Relaxed crystal structures

Cs2GeO2Se (P-1), relaxed in r2SCAN+rVV10:
{"group": "P-1", "cell": {"a": 7.21, "b": 6.935, "c": 8.128, "alpha": 87.41, "beta": 58.32, "gamma": 70.46}, "sites": [["Cs", "2i", 0.1926, 0.0553, 0.246], ["Cs", "2i", 0.1689, 0.362, 0.7158], ["Ge", "2i", 0.4402, 0.4719, 0.1832], ["O", "2i", 0.1895, 0.6427, 0.3802], ["O", "2i", 0.3834, 0.3933, 1.0025], ["Se", "2i", 0.3234, 0.8163, 0.7769]]}

Cs2GeO2Se (P21/c), relaxed in r2SCAN+rVV10:
{"group": "P2_1/c", "cell": {"a": 8.603, "b": 5.131, "c": 15.358, "beta": 107.04}, "sites": [["Cs", "4e", 0.1774, 0.2494, 0.0888], ["Cs", "4e", 0.4438, 0.2398, 0.3459], ["Ge", "4e", 0.8742, 0.2122, 0.2223], ["O", "4e", 0.7412, 0.2765, 0.2847], ["O", "4e", 0.0684, 0.3718, 0.2581], ["Se", "4e", 0.7551, 0.2528, 0.0653]]}
